Relaxed structures from a DFT study of a Si dangling bond (backed by three Si) near the interface of HfSiO4 on Si(001)

They can include metastable forms and reference structures, such as a clean host or a free molecule. Learned potentials proposed many of the starting structures, and made any amorphous part.

A reaction's end (H4Hf19O88Si123), relaxed in HSE06:
234
Lattice="10.8885 0 0 0 10.8885 0 -1.2979 0.0441 32.6726" pbc="T T T"
O 1.193 3.941 0.102
O 3.595 6.819 0.102
O 9.251 1.429 0.167
Si 4.825 5.774 0.449
Si 0.246 5.231 0.477
Si 5.623 10.25 0.465
Si 8.11 2.502 0.642
Si 10.351 0.347 0.712
Si 2.55 7.928 0.738
Si 7.426 8.66 0.651
Si 2.272 2.89 0.769
Si 9.326 4.185 1.746
Si 6.483 1.243 1.776
Si 6.448 6.876 1.808
Si 3.843 4.154 1.916
Si 3.841 9.531 1.869
Si 9.185 9.576 1.905
Si 1.04 1.416 2.066
Si 1.102 6.734 2.075
Si 7.887 5.493 3.099
Si 5.191 2.689 3.159
Si 10.556 8.178 3.236
Si 2.468 10.888 3.243
Si 7.852 0.033 3.293
Si 10.576 2.852 3.303
Si 5.123 8.153 3.292
Si 2.505 5.434 3.395
Si 6.562 4.09 4.505
Si 3.807 1.389 4.584
Si 9.222 1.431 4.612
Si 9.189 6.821 4.575
Si 1.08 9.528 4.579
Si 6.497 9.536 4.629
Si 1.079 4.107 4.693
Si 3.821 6.831 4.707
Si 10.612 0.037 5.921
Si 5.217 5.431 5.946
Si 5.144 0.028 5.965
Si 2.443 2.713 5.986
Si 7.876 2.775 5.961
Si 10.575 5.494 5.966
Si 2.422 8.201 5.993
Si 7.862 8.172 5.97
Si 1.074 1.359 7.338
Si 6.516 1.397 7.303
Si 3.821 4.097 7.3
Si 9.238 4.119 7.337
Si 1.052 6.84 7.324
Si 6.529 6.802 7.349
Si 3.787 9.564 7.346
Si 9.25 9.556 7.281
Si 7.882 0.019 8.637
Si 2.442 5.469 8.636
Si 2.43 0.02 8.716
Si -0.286 2.742 8.682
Si 5.17 2.751 8.667
Si 7.89 5.461 8.719
Si -0.294 8.208 8.666
Si 5.151 8.18 8.687
Si 3.822 1.403 10.028
Si 9.214 1.373 10.02
Si 1.105 4.114 10.014
Si 3.769 6.819 10.036
Si 9.253 6.855 10.041
Si 6.542 9.551 10.025
Si 6.509 4.094 10.062
Si 1.061 9.53 10.055
Si 5.184 0.038 11.371
Si 7.848 2.701 11.41
Si 2.493 2.784 11.377
Si -0.252 5.489 11.357
Si 5.139 5.474 11.397
Si 2.419 8.168 11.422
Si 7.886 8.193 11.412
Si -0.32 10.897 11.37
Si 1.102 1.382 12.619
Si 9.246 4.119 12.647
Si 3.832 9.56 12.704
Si 6.484 1.355 12.834
Si 3.83 4.125 12.816
Si 1.068 6.803 12.81
Si 6.493 6.834 12.752
Si 9.228 9.56 12.789
Si -0.233 2.761 13.913
Si 2.445 0.045 13.986
Si 7.853 5.403 14.025
Si -0.323 8.173 14.144
Si 5.169 8.25 14.125
Si 5.154 2.749 14.225
Si 2.469 5.479 14.19
Si 7.841 10.863 14.196
Si 9.309 1.451 15.271
Si 1.054 4.041 15.4
Si 9.085 6.826 15.412
Si 1.153 9.562 15.372
Si 3.669 1.385 15.489
Si 3.859 6.879 15.529
Si 6.607 4.077 15.556
Si 6.517 9.494 15.673
Si -0.132 0.191 16.565
Si -0.5 5.307 16.561
Si 5.628 5.881 16.688
Si 8.36 2.969 16.778
Si 2.736 8.534 16.804
Si 4.893 10.794 16.813
Si 2.004 2.441 16.863
Si 7.325 7.546 16.874
O 9.362 4.205 17.215
O 0.9 1.264 17.316
O 3.84 9.649 17.507
H 9.989 10.336 17.592
O 0.307 6.185 17.659
O 5.348 0.816 18.103
O 8.211 2.059 18.092
H 5.244 5.518 18.074
O 2.071 8.214 18.263
O 2.349 2.969 18.351
O 7.638 7.538 18.485
Hf 0.585 7.17 19.292
O 3.152 0.653 19.619
Si 4.783 1.006 19.601
O -0.324 0.455 19.825
O 9.917 8.565 19.764
Hf 3.194 9.425 19.883
Hf 8.832 1.731 19.951
Hf 1.522 2.113 19.985
O 9.814 5.891 20.006
O 4.149 7.742 20.064
O 5.086 2.456 20.218
O -0.116 3.266 20.152
O 7.499 0.402 20.302
O 4.34 5.059 20.251
O 1.951 6.261 20.302
O 1.27 9.226 20.319
O 8.329 3.647 20.446
Hf 8.243 7.298 20.355
Si -0.229 9.849 20.494
O 5.198 10.547 20.47
Si 9.716 4.397 20.72
Si 3.517 6.385 20.719
Si 4.249 3.631 21.003
O 2.709 3.186 21.084
O 7.59 8.993 21.263
Si 6.619 10.37 21.438
O 7.055 6.237 21.658
O 1.384 0.958 21.882
O 3.166 9.771 22.048
O 9.327 1.66 22.103
O -0.618 9.91 22.054
O 9.958 4.742 22.292
O 3.618 6.604 22.296
O 9.29 7.368 22.341
O 4.907 3.884 22.495
O 5.736 9.252 22.604
Si 2.659 0.302 22.71
O 6.916 0.569 22.654
O 3.818 1.363 22.93
Si 8.019 1.671 23.12
Si 9.659 6.046 23.215
Hf 7.345 8.01 23.187
Hf -0.189 0.397 23.306
Hf 6.559 5.043 23.325
Hf 4.132 8.203 23.331
O 7.34 3.111 23.365
O 5.737 6.969 23.888
O 8.252 5.908 24.049
O 2.087 7.993 24.033
O 1.838 10.9 24.09
Hf 4.564 2.693 24.2
O 0.043 6.195 24.172
O 8.906 0.998 24.348
O 7.853 9.133 24.661
Si 1.336 6.824 24.885
O 5.664 1.321 25.023
O -0.241 10.034 24.95
O 5.625 4.388 25.164
O 2.426 5.669 25.227
O 3.961 9.218 25.178
O 3.008 3.129 25.331
Hf 1.732 9.441 25.721
Hf 8.856 10.322 25.798
Si 2.523 4.394 26.217
O 0.949 7.689 26.194
Si 5.904 1.106 26.581
Si 4.512 9.283 26.705
O 7.436 0.676 26.918
O 1.072 4.27 26.947
O -1.068 1.177 26.966
O 5.632 8.177 27.078
O 5.048 10.745 27.084
Hf 5.71 4.43 27.212
O 1.193 10.647 27.204
O 5.633 2.504 27.306
O 3.59 4.614 27.45
O 8.976 9.182 27.415
O 3.146 9.12 27.536
O 7.625 4.722 27.742
Si 0.199 0.777 27.829
O 1.118 2.013 28.413
O 5.18 6.147 28.648
Si 5.785 7.657 28.63
Hf 8.4 1.097 28.68
Hf 0.592 4.095 28.789
O 9.562 3.209 28.887
Si 8.467 8.896 28.91
Si 8.641 4.596 28.991
O 7.369 7.693 28.999
O 3.521 0.843 29.087
O -0.927 5.604 29.074
O -0.595 0.299 29.191
O 7.841 10.27 29.475
Si 2.294 1.694 29.595
O 5.252 3.816 29.561
O 4.89 8.563 29.599
Hf 3.677 5.041 29.713
O 1.61 5.714 29.653
Hf 3.341 9.78 29.69
O 7.172 2.079 29.786
O -1.096 8.504 29.831
O 2.398 3.308 29.897
O 1.603 8.786 29.94
O 7.723 4.55 30.333
Si 6.551 3.399 30.438
Hf 0.166 7.013 30.412
O 1.56 0.674 30.626
Hf 0.18 10.1 30.755
O 3.963 5.388 31.602
O 3.844 10.262 31.588
O -0.947 6.097 31.743
O 6.126 3.188 31.973
H 6.555 8.304 31.957
O 0.408 8.42 32.069
O -1.044 10.779 32.077
H 1.661 2.23 32.341

A reaction's end (H4Hf19O88Si123), relaxed in HSE06:
234
Lattice="10.8885 0 0 0 10.8885 0 -1.2979 0.0441 32.6726" pbc="T T T"
O 1.161 3.925 0.112
O 3.552 6.821 0.087
O 9.213 1.402 0.216
Si 7.495 8.515 0.329
Si 0.229 5.232 0.48
Si 4.821 5.814 0.453
Si 5.695 10.151 0.451
Si 10.524 0.574 0.616
Si 8.069 2.506 0.667
Si 2.529 7.948 0.739
Si 2.288 2.922 0.772
H 10.022 10.089 1.226
Si 9.296 4.199 1.748
Si 6.448 1.21 1.76
Si 6.459 6.949 1.772
Si 3.848 4.182 1.92
Si 3.852 9.531 1.854
Si 8.856 9.282 2.045
Si 1.09 1.484 2.139
Si 1.078 6.738 2.073
Si 7.833 5.503 3.084
Si 5.169 2.673 3.151
Si 2.463 10.849 3.248
Si 7.823 0.059 3.305
Si 10.541 2.877 3.323
Si 5.104 8.143 3.287
Si 10.507 8.118 3.283
Si 2.486 5.441 3.398
Si 6.531 4.085 4.498
Si 3.784 1.379 4.586
Si 9.209 1.431 4.627
Si 9.146 6.767 4.613
Si 1.036 9.519 4.579
Si 6.469 9.529 4.628
Si 1.064 4.115 4.705
Si 3.798 6.838 4.713
Si 10.59 0.032 5.933
Si 5.19 5.427 5.946
Si 5.121 0.02 5.971
Si 2.422 2.706 5.988
Si 7.848 2.776 5.962
Si 10.55 5.471 5.998
Si 2.387 8.195 5.995
Si 7.834 8.165 5.976
Si 1.054 1.355 7.345
Si 6.494 1.392 7.305
Si 3.8 4.092 7.303
Si 1.026 6.838 7.336
Si 9.225 9.548 7.287
Si 3.759 9.556 7.347
Si 9.21 4.101 7.357
Si 6.501 6.795 7.353
Si 7.859 0.014 8.64
Si 2.42 5.463 8.64
Si 2.41 0.015 8.722
Si -0.309 2.729 8.695
Si 5.149 2.747 8.67
Si 7.866 5.457 8.727
Si -0.318 8.205 8.676
Si 5.125 8.174 8.691
Si 3.804 1.399 10.032
Si 9.193 1.362 10.029
Si 1.085 4.108 10.018
Si 3.748 6.811 10.042
Si 9.231 6.85 10.048
Si 6.518 9.545 10.027
Si 6.487 4.089 10.068
Si 1.042 9.525 10.061
Si 5.166 0.034 11.375
Si 7.829 2.696 11.414
Si 2.475 2.78 11.381
Si -0.271 5.485 11.362
Si 5.12 5.469 11.402
Si 2.401 8.163 11.426
Si 7.865 8.189 11.416
Si -0.338 10.891 11.377
Si 1.085 1.378 12.623
Si 9.229 4.113 12.65
Si 3.815 9.555 12.707
Si 6.468 1.351 12.837
Si 3.813 4.12 12.821
Si 1.051 6.799 12.814
Si 6.476 6.829 12.756
Si 9.211 9.554 12.794
Si -0.248 2.758 13.915
Si 2.429 0.041 13.989
Si 7.838 5.399 14.029
Si -0.338 8.169 14.148
Si 5.155 8.246 14.127
Si 5.14 2.746 14.228
Si 2.454 5.476 14.193
Si 7.827 10.86 14.199
Si 9.295 1.448 15.273
Si 1.041 4.037 15.403
Si 9.072 6.821 15.415
Si 1.139 9.558 15.375
Si 3.657 1.381 15.489
Si 3.847 6.875 15.531
Si 6.594 4.074 15.561
Si 6.505 9.489 15.675
Si -0.145 0.189 16.567
Si -0.511 5.304 16.565
Si 5.615 5.878 16.692
Si 8.349 2.967 16.781
Si 2.728 8.532 16.804
Si 4.885 10.792 16.812
Si 1.995 2.437 16.862
Si 7.315 7.542 16.877
O 9.35 4.204 17.218
O 0.889 1.262 17.314
O 3.832 9.648 17.507
H 9.976 10.337 17.597
O 0.301 6.182 17.659
O 5.346 0.814 18.1
O 8.205 2.055 18.094
H 5.231 5.517 18.078
O 2.347 2.963 18.349
O 2.068 8.209 18.263
O 7.634 7.535 18.486
Hf 0.587 7.164 19.294
O 3.157 0.651 19.621
Si 4.788 1.004 19.601
O -0.316 0.452 19.824
O 9.922 8.562 19.762
Hf 8.839 1.728 19.948
Hf 3.198 9.423 19.881
Hf 1.528 2.112 19.989
O 9.817 5.888 20.006
O 4.153 7.739 20.06
O 5.093 2.454 20.218
O -0.111 3.264 20.152
O 4.349 5.056 20.249
O 7.508 0.397 20.299
O 1.957 6.254 20.299
O 1.275 9.22 20.323
O 8.333 3.643 20.445
Hf 8.248 7.295 20.354
Si -0.223 9.846 20.493
O 5.206 10.545 20.466
Si 9.719 4.393 20.72
Si 3.523 6.381 20.716
Si 4.258 3.629 21.003
O 2.718 3.186 21.085
O 7.6 8.992 21.262
Si 6.627 10.368 21.435
O 7.064 6.234 21.657
O 1.395 0.957 21.881
O 3.177 9.772 22.044
O 9.336 1.659 22.098
O -0.612 9.909 22.053
O 9.964 4.739 22.292
O 3.626 6.6 22.292
O 9.3 7.367 22.34
O 4.917 3.884 22.496
O 5.746 9.25 22.601
Si 2.671 0.302 22.708
O 6.924 0.569 22.65
O 3.829 1.363 22.931
Si 8.028 1.67 23.116
Si 9.669 6.045 23.214
Hf 7.356 8.009 23.187
Hf -0.178 0.395 23.304
Hf 6.571 5.043 23.325
Hf 4.142 8.2 23.325
O 7.349 3.111 23.362
O 5.747 6.967 23.884
O 2.097 7.994 24.023
O 8.262 5.909 24.05
O 1.851 10.899 24.087
Hf 4.578 2.693 24.201
O 0.056 6.192 24.167
O 8.916 0.998 24.342
O 7.861 9.134 24.66
Si 1.349 6.824 24.878
O -0.23 10.032 24.944
O 5.682 1.324 25.024
O 5.642 4.387 25.167
O 2.446 5.674 25.216
O 3.978 9.212 25.171
O 3.025 3.133 25.335
Hf 1.755 9.437 25.715
Hf 8.87 10.324 25.791
Si 2.544 4.405 26.214
O 0.965 7.688 26.188
Si 5.924 1.105 26.582
Si 4.529 9.275 26.699
O 7.459 0.684 26.919
O -1.046 1.197 26.945
O 1.092 4.292 26.944
O 5.645 8.163 27.07
O 5.079 10.733 27.075
Hf 5.729 4.429 27.216
O 1.225 10.67 27.175
O 5.649 2.503 27.308
O 3.611 4.627 27.447
O 9 9.19 27.408
O 3.159 9.123 27.525
Si 0.23 0.798 27.796
O 7.644 4.719 27.754
O 1.156 2.029 28.384
Si 5.811 7.663 28.628
Hf 8.433 1.106 28.672
O 5.203 6.154 28.662
Hf 0.617 4.103 28.785
O 9.589 3.211 28.891
Si 8.495 8.901 28.904
Si 8.663 4.596 29.001
O 7.397 7.7 28.985
O 3.579 0.862 29.061
O -0.908 5.607 29.084
O -0.556 0.304 29.156
O 7.885 10.28 29.475
Si 2.341 1.704 29.554
O 5.273 3.82 29.564
O 4.922 8.588 29.583
Hf 3.7 5.054 29.72
O 1.628 5.716 29.658
Hf 3.377 9.802 29.694
O 7.201 2.079 29.788
O -1.061 8.508 29.815
O 2.425 3.312 29.886
O 1.641 8.777 29.945
O 7.747 4.543 30.346
Si 6.57 3.396 30.438
Hf 0.186 7.011 30.424
O 1.617 0.658 30.568
Hf 0.23 10.099 30.702
O 3.955 5.403 31.61
O 3.845 10.254 31.59
O -0.929 6.098 31.75
O -0.947 0.087 31.982
O 6.133 3.175 31.97
O 0.381 8.466 32.076
H 1.638 2.221 32.347
